Relaxed structures: CoMn on amorphous ZrO2

The learned potential PET-MAD made the oxide and the electrode by melting and quenching. DFT then relaxed the atoms toward forces of 0.1 eV/Å.

A periodic stack of oxide and electrode (Co53Mn52O84Zr42), relaxed in r2SCAN:
231
Lattice="10.5 0 0 0 10.5 0 0 0 25.0471" pbc="T T T"
O 6.565 5.345 -0.001
Zr 3.768 9.558 0.024
Zr 3.303 2.627 0.109
Zr 1.013 6.091 0.286
Zr 9.246 9.492 0.81
Zr 9.884 2.524 0.892
O 7.901 7.694 0.882
Zr 6.639 1.243 0.984
O 0.441 4.36 1.059
O 0.159 7.879 1.081
O 0.104 0.592 1.25
O 3.648 0.721 1.308
O 5.129 2.947 1.258
O 5.014 8.274 1.263
O 7.843 2.966 1.412
O 2.556 9.006 1.85
O 7.525 10.034 1.836
Zr 6.618 4.561 1.941
O 4.807 5.738 1.9
O 2.319 2.652 2.002
O 2.029 6.207 2.145
Zr 1.855 0.394 2.312
Zr 6.936 8.159 2.5
Zr 3.759 7.399 2.672
O 10.13 2.877 2.917
O 5.818 1.058 2.995
Zr 1.292 4.271 3.022
O 7.469 6.077 3.001
Zr 0.704 7.743 3.038
Zr 4.219 2.449 3.167
O 8.901 8.27 3.318
O 0.524 9.795 3.447
O 10.427 5.839 3.509
O 6.101 3.698 3.745
O 3.241 4.163 3.812
O 5.349 7.869 3.848
O 2.82 1.007 3.959
O 8.481 1.048 4.121
O 2.448 7.788 4.134
Zr 8.854 6.464 4.607
Zr 9.557 9.875 4.845
Zr 6.529 0.935 4.869
Zr 9.628 2.648 4.896
O 1.036 3.337 4.867
O 4.61 2.237 5.249
O 8.683 4.503 5.246
O 10.431 7.848 5.188
O 7.419 9.464 5.16
Zr 6.515 4.36 5.631
O 6.939 6.455 5.645
O 4.993 10.129 5.559
O 10.331 0.988 5.847
Zr 2.87 3.847 5.833
O 1.89 5.58 5.842
Zr 3.183 0.563 5.918
Zr 5.661 8.119 5.903
O 1.782 9.683 6.041
O 7.376 2.429 6.119
O 4.641 4.95 6.074
Zr 1.885 7.557 6.108
O 3.864 7.645 6.442
O 2.393 2.15 6.976
Co 9.744 7.669 7.054
Mn 7.829 9.49 7.071
Co 9.258 4.882 7.266
Co 5.372 0.074 7.447
Co 0.944 5.364 7.467
Co 7.667 6.753 7.462
Co 9.93 0.635 7.652
Mn 6.305 2.207 7.819
Mn 4.685 4.706 7.941
Mn 1.403 9.64 7.918
Mn 8.596 2.669 7.954
Co 3.939 2.149 8.197
Co 0.527 3.162 8.183
Co 3.706 8.291 8.226
Co 7.121 4.654 8.715
Co 1.132 7.472 8.774
Mn 6.093 8.94 8.778
Co 1.662 1.331 8.905
Mn 5.584 6.681 8.854
Co 7.935 0.279 9.002
Mn 8.691 8.488 9.049
Co 9.665 6.409 9.051
Co 3.687 10.388 9.089
Co 2.875 3.897 9.456
Mn 0.923 5.128 9.747
Mn 3.162 6.337 9.711
Mn 5.415 3.344 9.842
Co 5.743 0.659 9.9
Co 9.875 1.682 9.853
Mn 9.292 4.143 9.854
Mn 10.45 9.844 9.903
Co 7.719 6.424 10.139
Co 2.281 8.916 10.156
Mn 7.585 2.255 10.328
Co 3.582 1.9 10.493
Co 4.418 8.301 10.604
Mn 1.186 2.736 10.94
Mn 6.803 8.768 10.984
Mn 5.507 6.18 11.084
Co 0.958 7.273 11.146
Co 1.951 0.467 11.19
Co 9.136 8.102 11.35
Mn 8.488 0.01 11.394
Mn 7.208 4.341 11.522
Co 4.132 4.297 11.62
Mn 9.624 5.81 11.72
Mn 4.269 10.459 11.832
Mn 1.621 4.885 11.943
Mn 5.551 2.172 11.981
Co 9.643 3.491 12.237
Co 3.456 6.567 12.172
Mn 0.415 9.389 12.349
Mn 10.369 1.208 12.601
Mn 7.484 6.63 12.613
Mn 2.705 8.747 12.586
Co 3.189 2.486 12.696
Co 6.433 0.08 12.806
Mn 7.822 2.103 12.831
Co 5.365 8.137 12.855
Co 5.466 5.76 13.439
Mn 7.855 8.799 13.374
Co 1.206 2.987 13.626
Mn 1.522 6.857 13.642
Mn 9.908 7.674 13.629
Mn 2.239 0.497 13.673
Co 7.931 4.246 13.798
Mn 5.452 3.55 13.855
Mn 2.921 4.775 13.973
Mn 10.365 4.958 13.985
Mn 8.509 0.395 14.336
Mn 4.77 1.215 14.304
Co 4.154 9.524 14.253
Co 3.807 7.157 14.463
Mn 8.495 6.299 14.82
Mn 0.13 9.915 14.782
Mn 9.508 2.642 14.901
Co 6.889 2.022 15.081
Mn 6.328 9.852 15.146
Mn 6.238 7.335 15.243
Co 3.216 2.773 15.264
Mn 2.071 8.702 15.379
Co 1.167 1.63 15.52
Co 4.59 5.095 15.538
Mn 8.528 8.679 15.805
Co 1.19 4.104 15.908
Co 6.852 4.761 15.879
Mn 0.282 6.643 15.946
Mn 3.196 0.284 16.08
Co 9.324 4.581 16.321
Co 5.193 3.059 16.422
Co 2.7 6.553 16.357
Co 9.788 0.79 16.505
Mn 4.44 8.649 16.558
Mn 7.67 0.301 17.04
Co 7.969 2.716 16.977
Mn 5.28 0.727 17.127
Co 8.092 6.603 17.061
Co 5.094 6.496 17.208
Mn 10.358 8.646 17.22
Co 1.257 0.081 17.412
Co 2.515 2.073 17.435
Co 0.021 2.777 17.403
Mn 3.08 4.511 17.425
Co 6.647 8.611 17.5
Mn 2.464 8.56 17.863
O 6.536 3.506 18.129
O 4.644 5.276 18.692
O 8.371 5.508 18.79
O 7.956 1.489 18.908
Zr 10.429 5.791 18.924
O 0.287 7.785 18.934
O 5.319 0.977 19.038
O 1.855 5.045 19.125
O 3.183 2.229 19.224
O 10.267 3.464 19.262
Zr 6.551 6.395 19.273
O 6.957 8.421 19.362
Zr 5.02 3.262 19.498
Zr 8.196 3.44 19.571
Zr 3.27 6.516 19.678
Zr 0.544 9.731 19.748
O 2.726 8.807 19.819
Zr 3.575 0.231 19.873
Zr 7.041 10.411 19.874
Zr 1.582 3.067 20.145
O 9.088 9.846 20.126
O 6.531 4.595 20.484
O 5.057 7.024 20.519
O 1.231 0.984 20.591
O 3.538 4.197 20.777
O 10.106 5.682 20.885
O 5.302 9.981 21.1
O 5.84 2.388 21.2
O 8.702 3.145 21.54
O 3.366 1.12 21.635
O 2.756 6.662 21.591
O 0.512 8.739 21.671
O 7.506 0.267 22.02
O 1.243 3.496 22.093
O 7.545 7.919 22.1
Zr 5.472 8.12 22.089
Zr 9.068 9.324 22.129
Zr 6.173 4.126 22.516
Zr 2.912 4.773 22.633
Zr 5.17 1.101 22.744
Zr 9.861 4.803 22.663
O 7.812 5.294 22.742
O 10.091 0.567 22.76
Zr 1.62 0.979 22.947
O 4.846 5.669 22.886
Zr 1.969 8.008 22.907
O 3.806 8.949 22.913
Zr 8.513 1.801 23.062
O 4.261 3.156 23.256
O 1.222 5.942 23.273
O 6.639 2.425 23.695
O 3.508 0.919 23.978
O 9.517 3.258 24.039
O 5.836 7.695 24.025
O 9.111 8.728 24.035
O 1.687 9.73 24.034
Zr 7.821 6.924 24.068
O 9.617 6.019 24.361
O 1.403 2.205 24.514
O 5.697 0.091 24.59
O 3.033 4.771 24.808
O 2.877 7.402 24.756
O 8.494 0.915 25.011
Zr 4.697 6.246 24.964

A periodic stack of oxide and electrode (Co53Mn52O84Zr42), relaxed in r2SCAN:
231
Lattice="10.5 0 0 0 10.5 0 0 0 25.2409" pbc="T T T"
O 5.484 6.852 0.014
Zr 7.067 0.625 0.286
O 5.896 9.352 0.329
O 2.845 1.21 0.582
Zr 1.673 2.864 0.649
Zr 6.897 5.55 0.575
Zr 9.025 3.082 0.797
O 2.761 5.977 1.014
Zr 8.982 8.5 1.064
O 0.254 4.315 1.236
O 10.497 1.729 1.309
Zr 1.726 7.995 1.289
O 5.293 0.822 1.479
O 10.35 6.804 1.466
O 7.377 2.285 1.657
O 8.28 10.373 1.889
O 8.286 4.704 2.045
O 0.24 9.302 1.979
O 3.264 9.503 1.972
O 3.001 3.327 2.136
O 5.65 4.837 2.178
O 7.66 7.463 2.19
Zr 3.694 1.419 2.519
Zr 3.389 5.328 2.805
Zr 10.241 0.503 2.934
Zr 10.091 5.357 2.943
O 2.239 7.365 3.161
Zr 6.894 0.643 3.344
O 1.674 1.07 3.298
O 5.812 9.408 3.338
Zr 6.906 3.966 3.436
O 5.53 2.335 3.482
O 4.655 6.78 3.459
O 8.678 1.811 3.78
O 1.449 5.073 3.787
Zr 3.904 8.717 3.785
Zr 7.062 7.917 4.057
O 9.799 6.869 4.25
O 8.251 9.584 4.272
O 3.867 0.627 4.452
O 9.035 4.286 4.471
O 3.866 4.232 4.582
O 7.023 5.903 4.558
O 10.455 0.258 5.02
Zr 1.251 7.243 5.014
O 2.306 9.109 5.011
Zr 1.957 0.668 5.397
O 6.589 0.942 5.353
O 0.75 2.669 5.385
O 6.261 3.818 5.447
O 5.287 7.959 5.395
Zr 4.958 2.235 5.529
Zr 5.001 5.871 5.521
Zr 9.335 2.402 5.617
Zr 2.056 4.227 5.706
O 2.921 6.327 5.742
Zr 8.824 5.787 5.998
O 8.01 7.71 6.109
Zr 9.083 9.55 6.134
O 0.418 5.51 6.192
O 2.991 2.385 6.342
O 0.128 8.302 6.275
Co 6.059 0.017 6.865
O 8.469 3.799 6.917
O 8.937 0.932 7.005
Co 5.139 8.422 7.168
Mn 6.352 4.357 7.33
Co 3.881 10.266 7.602
Co 3.993 3.9 7.686
Co 3.202 6.066 7.693
Mn 0.796 8.151 8.009
Co 7.551 8.264 8.018
Co 0.865 5.224 8.065
Co 7.63 0.43 8.426
Mn 5.228 1.704 8.357
Mn 2.618 1.948 8.362
Co 10.252 0.705 8.518
Co 9.518 4.131 8.5
Co 1.822 10.185 8.456
Co 7.487 2.852 8.637
Mn 5.557 6.538 8.605
Mn 3.48 8.15 8.931
Co 5.781 9.452 9.152
Co 9.255 9.135 9.306
Mn 7.582 5.281 9.413
Mn 9.682 6.636 9.532
Mn 0.582 2.788 9.604
Co 5.31 3.982 9.575
Mn 2.675 4.298 9.675
Mn 1.74 6.675 9.696
Mn 3.636 10.297 10.057
Mn 8.704 1.622 10.182
Co 3.98 6.17 10.348
Co 0.959 8.972 10.285
Mn 6.227 1.575 10.388
Mn 7.329 7.627 10.39
Co 7.547 9.977 10.643
Co 9.051 3.832 10.729
Mn 1.505 0.918 10.75
Co 0.479 4.866 10.783
Mn 3.788 2.092 10.922
Co 5.14 8.256 11.129
Co 9.868 0.009 11.245
Co 6.007 5.8 11.237
Mn 6.851 3.608 11.399
Co 2.84 8.085 11.463
Co 0.494 7.062 11.739
Mn 4.285 4.248 11.802
Co 5.4 10.473 11.767
Co 2.31 5.644 11.934
Mn 8.597 5.885 11.863
Mn 9.04 8.434 12.028
Mn 10.17 2.297 12.14
Co 1.943 3.259 12.065
Mn 7.896 1.248 12.504
Mn 3.231 10.467 12.544
Co 0.975 9.296 12.643
Mn 4.364 6.559 12.871
Co 5.643 2.084 12.964
Mn 6.93 9.501 13.022
Mn 6.689 7.224 13.102
Mn 0.178 4.612 13.186
Mn 8.31 3.733 13.353
Mn 1.42 1.126 13.484
Co 3.516 2.445 13.512
Mn 2.026 7.422 13.598
Co 9.691 10.329 13.589
Mn 5.817 4.495 13.751
Co 9.886 6.763 13.789
Mn 4.507 8.878 13.812
Co 3.241 4.752 13.994
Co 9.593 1.942 14.49
Co 5.009 0.591 14.722
Mn 7.861 5.789 14.675
Mn 8.474 8.371 14.705
Co 7.794 0.169 14.828
Co 2.431 9.767 14.76
Mn 1.489 3.185 14.946
Mn 7.025 2.468 15.076
Mn 1.214 5.75 15.084
Co 5.32 6.429 15.144
Mn 0.434 8.426 15.198
Mn 4.519 3.192 15.641
Co 6.187 8.631 15.568
Mn 0.392 0.272 15.747
Mn 3.24 7.641 15.657
Co 2.826 1.202 15.784
Mn 9.348 3.93 15.831
Co 9.544 6.509 16.163
Co 6.384 4.82 16.408
Mn 3.315 5.332 16.43
Mn 8.779 1.356 16.619
Mn 6.512 0.309 16.692
Co 7.272 7.024 16.84
Mn 4.143 9.654 16.809
Mn 8.801 9.348 16.872
Co 0.611 2.271 17.015
Mn 1.268 7.048 17.098
Co 1.742 9.459 17.187
Mn 0.565 4.626 17.329
Mn 4.717 1.603 17.45
Co 2.711 3.239 17.357
Co 4.883 6.806 17.445
Co 7.028 2.884 17.53
Co 8.335 5.017 17.832
Co 2.333 1.044 18.085
Co 10.358 0.462 18.21
Co 9.251 2.844 18.244
Mn 4.888 4.263 18.257
O 8.209 8.127 18.298
O 4.463 8.626 18.463
O 1.494 8.083 18.763
O 0.612 5.779 18.872
Zr 6.401 8.785 19.021
O 5.607 2.385 19.055
Zr 2.624 5.745 19.271
Zr 9.939 7.627 19.272
O 9.996 9.754 19.59
O 8.869 5.753 19.707
Zr 2.927 9.258 19.73
O 9.153 2.289 20.016
O 2.108 0.857 20.051
O 3.986 4.415 20.064
O 7.036 10.381 20.075
Zr 3.803 2.189 20.194
Zr 10.256 4.149 20.202
O 3.521 7.197 20.307
O 6.335 7.351 20.345
Zr 7.168 2.891 20.436
O 4.368 0.023 20.672
O 6.498 4.757 20.838
O 1.535 4.989 20.978
O 9.073 7.966 21.083
Zr 8.789 10.05 21.168
Zr 4.938 6.113 21.344
O 1.702 9.087 21.456
O 5.425 2.337 21.639
Zr 8.046 6.137 21.567
O 0.599 2.733 21.665
O 8.688 4.005 21.718
Zr 5.836 0.185 22.047
Zr 1.597 0.648 22.032
O 7.718 1.423 21.969
O 2.997 2.228 22.295
O 7.311 9.307 22.39
O 10.132 0.462 22.462
O 3.989 4.693 22.617
Zr 1.855 4.05 22.729
O 9.723 6.069 22.731
Zr 9.339 2.388 22.806
O 6.461 6.533 22.793
O 3.736 7.098 22.863
Zr 2.01 8.129 23.241
O 4.95 9.351 23.261
Zr 4.731 2.976 23.55
O 2.383 10.209 23.634
O 1.663 5.866 23.794
Zr 6.639 8.271 24.02
O 5.519 1.163 24.064
O 0.386 3.257 24.137
O 8.437 1.829 24.539
Zr 3.872 5.874 24.508
O 3.023 3.668 24.56
Zr 10.155 5.931 24.6
O 5.617 4.338 24.684
O 8.498 4.544 24.736
O 0.475 8.016 24.672
O 8.209 9.553 24.751
O 8.233 7.019 24.954
O 3.094 8.191 25.025
Zr 4.045 10.076 25.151

A periodic stack of oxide and electrode (Co53Mn52O84Zr42), relaxed in r2SCAN:
231
Lattice="10.5 0 0 0 10.5 0 0 0 24.8655" pbc="T T T"
O 2.758 2.383 0.117
Zr 4.359 0.729 0.151
O 9.259 3.525 0.273
Zr 3.787 4.377 0.261
Zr 7.554 9.753 0.275
Zr 7.47 2.356 0.384
O 5.333 2.795 0.526
O 2.664 10.259 0.456
O 1.259 8.267 0.697
O 0.575 1.094 0.867
O 2.784 5.998 1.028
Zr 5.755 7.256 1.073
O 8.579 0.86 1.171
O 7.825 6.151 1.204
O 9.319 9.029 1.18
O 6.167 0.603 1.328
O 4.428 8.716 1.636
O 0.997 3.622 1.663
O 0.059 5.983 1.776
Zr 2.099 1.907 2.097
O 6.99 8.627 2.134
O 7.38 3.214 2.234
Zr 2.464 8.826 2.227
O 3.548 3.768 2.274
Zr 9.422 4.018 2.331
Zr 9.129 7.34 2.349
O 4.037 1.123 2.362
Zr 9.878 0.116 2.535
Zr 5.408 2.657 2.657
Zr 1.982 5.194 2.798
O 5.493 6.302 2.791
O 1.576 0.081 2.952
Zr 5.549 9.978 3.048
O 9.965 2.121 3.156
O 0.14 8.619 3.19
O 8.402 5.436 3.402
O 2.365 7.132 3.37
O 3.781 9.509 3.911
O 6.256 1.239 4.052
O 0.245 4.507 4.069
O 2.162 2.319 4.205
Zr 6.53 6.806 4.33
O 8.774 10.223 4.299
O 5.211 3.678 4.356
O 8.616 7.517 4.448
O 6.243 8.886 4.639
O 2.796 5.043 4.694
Zr 2.606 0.267 4.938
Zr 0.126 2.553 5.083
O 8.685 3.397 5.223
Zr 9.339 5.583 5.236
Zr 10.285 8.905 5.175
O 0.506 0.518 5.298
Zr 2.816 6.968 5.409
O 1.867 8.855 5.391
Zr 6.732 2.919 5.502
O 4.852 6.912 5.602
Zr 3.514 3.373 5.67
O 7.145 5.379 5.691
O 0.403 6.863 5.651
O 4.019 1.349 5.856
Zr 7.378 9.982 5.851
O 1.566 3.224 6.531
O 7.129 1.281 6.658
O 8.861 8.851 6.681
O 5.261 3.523 6.893
Co 0.533 0.746 7.226
Co 8.453 4.164 7.189
Mn 6.116 6.197 7.179
Co 4.577 8.272 7.153
Co 2.174 9.154 7.287
Co 3.783 0.307 7.598
Mn 0.576 7.149 7.564
Co 10.433 3.062 7.728
Mn 1.788 4.797 7.685
Co 8.734 1.532 7.848
Co 7.659 8.069 8.009
Mn 4.27 4.616 8.241
Mn 9.962 9.443 8.178
Mn 2.209 2.363 8.323
Co 6.569 3.528 8.38
Mn 3.041 6.742 8.414
Co 4.636 2.247 8.491
Mn 9.969 5.325 8.474
Co 6.646 1.11 8.748
Mn 5.846 9.412 8.775
Mn 7.639 5.854 9.008
Mn 1.787 0.072 9.176
Co 3.567 8.891 9.239
Co 5.306 6.987 9.425
Co 1.334 8.359 9.52
Mn 8.6 3.388 9.587
Co 8.154 10.095 9.579
Mn 10.321 1.348 9.681
Co 9.505 7.475 9.684
Co 1.168 6.145 9.861
Mn 0.947 3.8 10.052
Mn 4.229 0.588 10.183
Mn 5.671 4.685 10.243
Mn 3.469 3.026 10.272
Co 7.162 8.213 10.403
Mn 3.279 5.134 10.628
Mn 6.082 2.383 10.674
Mn 10.172 9.664 10.862
Co 1.953 1.553 11.038
Mn 9.596 5.416 11.124
Co 4.825 8.82 11.133
Mn 2.982 7.31 11.2
Mn 8.356 1.339 11.254
Co 7.273 6.017 11.286
Co 6.455 10.385 11.335
Co 10.034 2.977 11.739
Co 0.665 7.647 11.66
Mn 2.291 9.691 11.739
Co 5.093 6.511 11.834
Mn 7.811 3.679 12.048
Co 1.29 5.553 12.148
Mn 8.867 7.732 12.07
Co 0.127 0.896 12.426
Mn 4.228 2.412 12.521
Mn 1.823 3.396 12.467
Mn 5.701 4.26 12.694
Co 8.391 9.98 12.733
Mn 6.633 8.144 12.846
Co 4.439 10.42 12.794
Co 6.524 1.761 13.099
Mn 3.497 5.254 13.195
Mn 0.171 9.174 13.423
Mn 2.212 1.119 13.496
Mn 9.69 4.331 13.628
Mn 7.91 5.883 13.561
Mn 4.31 8.149 13.553
Co 10.336 6.673 13.668
Mn 8.815 1.645 13.915
Mn 2.133 7.318 14.034
Co 5.52 6.158 14.158
Mn 6.324 10.122 14.216
Mn 0.5 2.597 14.449
Co 1.288 4.941 14.429
Co 7.476 3.631 14.463
Co 8.655 8.071 14.454
Co 2.894 3.18 14.619
Co 4.431 1.198 14.665
Mn 2.592 9.656 14.862
Mn 5.174 3.606 15.14
Mn 0.27 0.241 15.173
Co 8.42 10.1 15.34
Co 6.587 8.05 15.409
Co 3.275 5.319 15.579
Mn 6.95 1.561 15.704
Co 9.507 5.824 15.693
Mn 0.268 8.267 15.86
Mn 7.11 5.752 15.961
Mn 4.548 7.193 16.01
Co 2.368 1.475 16.103
Co 9.043 3.603 16.077
Co 4.712 9.687 16.108
Co 1.142 3.79 16.422
Mn 1.234 6.219 16.492
Co 2.679 8.138 16.66
Co 8.479 7.76 16.826
Co 0.022 1.855 16.932
Mn 4.746 1.479 17.026
Co 3.387 3.48 17.019
Co 6.834 3.497 16.99
Co 6.848 9.903 17.061
Mn 5.165 5.205 17.177
Co 1.634 10.058 17.15
Co 9.536 9.945 17.266
Mn 8.189 1.606 18.015
Mn 6.057 7.611 17.999
O 1.299 5.812 18.323
O 9.236 7.135 18.509
O 3.92 4.474 18.602
Zr 7.96 5.326 18.568
O 7.292 3.254 18.827
Zr 4.208 9.739 18.813
O 4.632 1.266 18.93
O 9.896 2.2 18.876
Zr 3.183 6.402 18.88
O 6.433 9.508 18.993
O 2.195 10.02 18.997
Zr 0.359 0.371 19.211
Zr 5.293 3.114 19.357
O 4.58 7.79 19.528
O 7.013 6.855 19.63
Zr 8.269 8.823 19.559
O 9.441 4.797 19.775
Zr 0.15 6.479 19.861
O 1.517 1.826 20.12
O 1.874 7.593 20.264
Zr 0.03 3.238 20.584
O 9.469 10.335 20.581
O 6.09 4.37 20.926
O 3.794 5.803 20.86
O 9.478 7.708 20.934
O 3.957 2.92 21.014
O 1.069 4.984 20.994
O 3.998 10.088 20.965
Zr 5.711 6.499 21.149
O 6.572 1.353 21.271
Zr 2.842 1.303 21.52
O 9.111 2.673 21.745
O 7.434 9.236 21.687
Zr 2.754 8.242 21.923
Zr 8.64 0.783 22.184
Zr 2.697 4.642 22.15
O 4.814 8.023 22.213
Zr 5.648 10.022 22.235
O 1.617 2.787 22.407
Zr 5.793 2.911 22.352
O 7.347 6.362 22.366
O 2.104 10.121 22.635
Zr 8.886 7.865 22.804
O 4.487 1.271 22.998
O 2.627 6.598 23.09
O 0.606 8.127 23.11
O 4.316 4.099 23.211
O 10.424 1.156 23.324
O 7.155 3.654 23.625
O 9.112 9.699 23.628
O 7.201 0.938 23.717
O 9.603 6.183 23.859
O 1.68 4.582 24.076
Zr 7.654 5.525 24.204
O 5.444 9.643 24.214
Zr 0.787 9.935 24.218
Zr 0.674 2.754 24.382
O 7.318 7.833 24.374
Zr 1.067 6.551 24.525
O 5.516 5.616 24.842

A periodic stack of oxide and electrode (Co53Mn52O84Zr42), relaxed in r2SCAN:
231
Lattice="10.5 0 0 0 10.5 0 0 0 24.8709" pbc="T T T"
O 8.612 3.381 0.053
Zr 6.932 8.986 0.115
Zr 6.745 2.17 0.22
Zr 4.152 6.233 0.243
Zr 3.944 0.274 0.562
O 7.91 0.296 0.677
O 2.25 6.877 0.69
O 10.345 1.713 0.898
O 2.582 1.687 1.083
O 0.512 4.23 1.11
O 3.301 4.631 1.323
O 5.108 1.804 1.432
O 10.498 9.565 1.375
O 10.37 6.855 1.48
O 7.79 7.768 1.518
O 5.563 9.598 1.738
O 7.963 5.083 1.821
O 5.173 6.83 1.891
O 2.898 9.674 1.911
Zr 9.247 3.335 2.1
O 7.443 2.379 2.247
Zr 1.504 5.699 2.155
Zr 1.197 0.595 2.275
Zr 3.733 2.97 2.462
Zr 9.401 8.243 2.684
Zr 6.794 0.517 2.919
Zr 6.69 5.939 3.082
Zr 4.407 8.51 3.107
O 8.442 9.984 3.26
O 10.187 1.871 3.358
O 5.216 4.372 3.415
O 2.811 7.046 3.45
O 10.226 4.557 3.491
O 2.326 1.866 3.564
O 2.488 4.441 3.727
O 5.034 1.687 3.931
O 0.511 9.832 3.91
O 8.05 7.202 4.024
O 0.102 7.079 4.074
O 5.844 9.657 4.326
Zr 0.963 3.162 4.42
O 7.732 4.47 4.369
O 5.331 7.047 4.486
O 3.255 9.491 4.498
O 7.707 1.489 4.636
Zr 3.829 5.579 4.833
Zr 1.572 8.318 4.783
Zr 9.457 0.49 4.916
Zr 6.33 3.024 4.891
Zr 9.266 5.716 5.146
Zr 4.446 0.326 5.574
Zr 6.832 8.218 5.752
O 0.268 1.845 5.895
O 5.138 4.38 5.948
O 0.512 4.657 5.929
O 8.523 9.418 5.865
O 7.371 6.267 6.127
O 2.88 7.015 6.109
O 5.782 1.605 6.347
Co 1.758 3.153 6.75
O 5.16 9.185 6.796
Co 10.132 8.721 6.856
Co 1.329 0.453 7.266
Mn 6.05 5.407 7.344
Mn 1.979 5.575 7.256
Co 3.876 3.782 7.407
Mn 1.969 8.407 7.435
Co 9.718 2.269 7.469
Co 8.424 6.555 7.65
Mn 4.344 7.317 7.599
Co 8.537 10.414 7.609
Co 10.154 4.611 7.719
Co 3.199 1.702 8.1
Mn 6.01 0.982 8.156
Co 0.245 6.92 8.212
Co 7.982 4.239 8.316
Co 6.584 8.563 8.436
Mn 3.868 9.764 8.528
Mn 1.226 2.834 8.94
Co 7.93 2.152 9.003
Co 5.608 3.497 8.994
Mn 8.889 8.253 9.126
Mn 0.597 9.227 9.13
Mn 3.814 5.369 9.236
Co 10.014 0.924 9.269
Co 1.165 5.181 9.6
Co 9.278 5.709 9.72
Mn 6.926 6.198 9.682
Mn 1.911 0.483 9.809
Mn 2.526 7.489 9.801
Mn 7.838 10.398 9.857
Co 9.69 3.445 9.954
Mn 5.021 7.746 10.097
Mn 4.307 1.252 10.198
Co 3.028 3.176 10.378
Mn 5.831 9.938 10.497
Mn 6.327 1.996 10.826
Co 7.597 4.038 10.83
Mn 0.231 7.301 10.777
Co 5.191 4.668 11.002
Co 3.578 9.47 11.033
Co 9.806 9.887 11.072
Co 8.733 1.652 11.234
Co 0.663 1.997 11.194
Co 7.691 8.222 11.185
Co 2.543 5.205 11.397
Co 0.164 5.003 11.7
Mn 8.418 6.053 12.036
Mn 1.43 9.439 11.989
Co 2.819 1.048 12.121
Co 6.036 6.481 12.13
Mn 3.671 7.093 12.187
Mn 4.273 2.891 12.417
Mn 5.538 8.711 12.527
Co 7.733 10.282 12.522
Co 9.296 3.39 12.642
Mn 5.327 0.64 12.693
Mn 1.734 3.341 12.802
Mn 9.69 8.335 12.946
Co 7.261 2.095 13.013
Mn 1.384 6.951 13.029
Mn 10.215 0.744 13.089
Mn 6.564 4.332 13.093
Mn 4.055 4.976 13.471
Mn 3.382 9.259 13.488
Mn 9.998 5.512 13.961
Mn 7.405 8.236 13.966
Mn 2.01 0.875 14.336
Co 7.706 6.002 14.425
Mn 5.382 6.625 14.47
Mn 1.012 9.178 14.634
Mn 0.235 2.969 14.659
Mn 1.905 5.029 14.709
Mn 6.801 0.25 14.849
Co 4.323 0.638 14.76
Co 8.712 1.677 14.756
Mn 5.651 2.601 14.82
Co 8.257 3.825 14.828
Mn 9.061 9.79 14.824
Mn 3.191 2.793 14.902
Co 2.97 7.207 14.911
Mn 5.378 8.86 15.302
Co 0.771 7.057 15.571
Co 9.047 7.425 15.642
Co 6.133 4.645 15.846
Co 0.359 0.897 15.959
Co 3.868 4.931 15.977
Mn 3.177 9.449 15.996
Co 10.449 4.858 16.2
Co 6.754 6.947 16.538
Co 7.184 2.559 16.678
Co 4.366 6.926 16.747
Co 8.648 0.631 16.794
Mn 1.678 3.152 16.847
Co 8.31 5.059 16.779
Co 7.616 9.081 16.766
Mn 5.299 0.685 16.9
Co 2.738 1.067 16.874
Co 9.539 2.815 16.903
Mn 10.267 9.284 16.991
Co 4.36 3.068 17.088
Mn 2.039 5.673 17.341
Mn 2.095 7.997 17.413
Mn 10.008 6.754 17.687
Mn 5.414 8.81 17.753
O 7.168 5.806 18.13
O 0.356 2.842 18.378
O 7.067 2.213 18.585
O 5.356 0.045 18.79
O 2.617 0.726 18.831
O 4.743 4.031 18.826
O 0.249 9.456 18.888
Zr 7.479 0.274 19.036
Zr 0.535 0.968 19.182
Zr 6.768 4.072 19.173
Zr 0.126 4.662 19.248
O 2.58 7.904 19.238
O 2.321 4.884 19.289
Zr 4.134 6.199 19.287
Zr 7.293 7.378 19.404
Zr 3.341 2.679 19.564
O 9.376 6.634 19.563
O 5.271 8.081 19.593
Zr 3.689 9.696 19.832
O 8.318 9.072 19.928
O 9.25 1.207 20.092
Zr 0.604 7.948 20.121
O 8.707 4.208 20.224
O 5.855 5.793 20.439
O 1.558 2.288 20.66
O 6.42 3.068 20.943
O 3.98 1.145 20.975
O 1.852 9.498 21.05
O 7.004 0.424 21.118
O 0.597 5.603 21.082
O 3.553 6.894 21.289
O 3.696 3.772 21.376
Zr 8.349 2.333 21.547
O 7.522 7.257 21.565
O 4.476 9.222 21.694
Zr 9.053 5.742 21.757
O 10.016 7.925 21.845
Zr 2.424 5.326 21.968
Zr 8.388 9.268 21.958
Zr 5.487 7.315 22.262
Zr 5.451 0.523 22.407
O 9.68 3.577 22.446
Zr 2.568 1.997 22.512
Zr 5.544 3.862 22.597
O 9.044 0.556 22.722
O 7.371 4.919 22.688
Zr 2.639 8.775 22.803
O 6.581 9.119 22.901
O 6.952 2.136 23.092
O 1.708 6.91 23.119
O 4.403 5.546 23.168
O 1.938 3.877 23.339
O 4.472 2.295 23.368
O 3.231 0.17 23.48
O 0.854 1.496 23.476
O 9.533 5.944 23.801
O 1.003 9.321 23.905
O 4.171 8.06 24.012
O 8.907 8.745 24.102
Zr 0.165 3.261 24.189
O 6.372 6.927 24.243
O 5.735 0.268 24.418
Zr 9.934 0.128 24.496
Zr 0.265 7.508 24.475
Zr 7.686 5.422 24.692
O 6.026 4.146 24.799
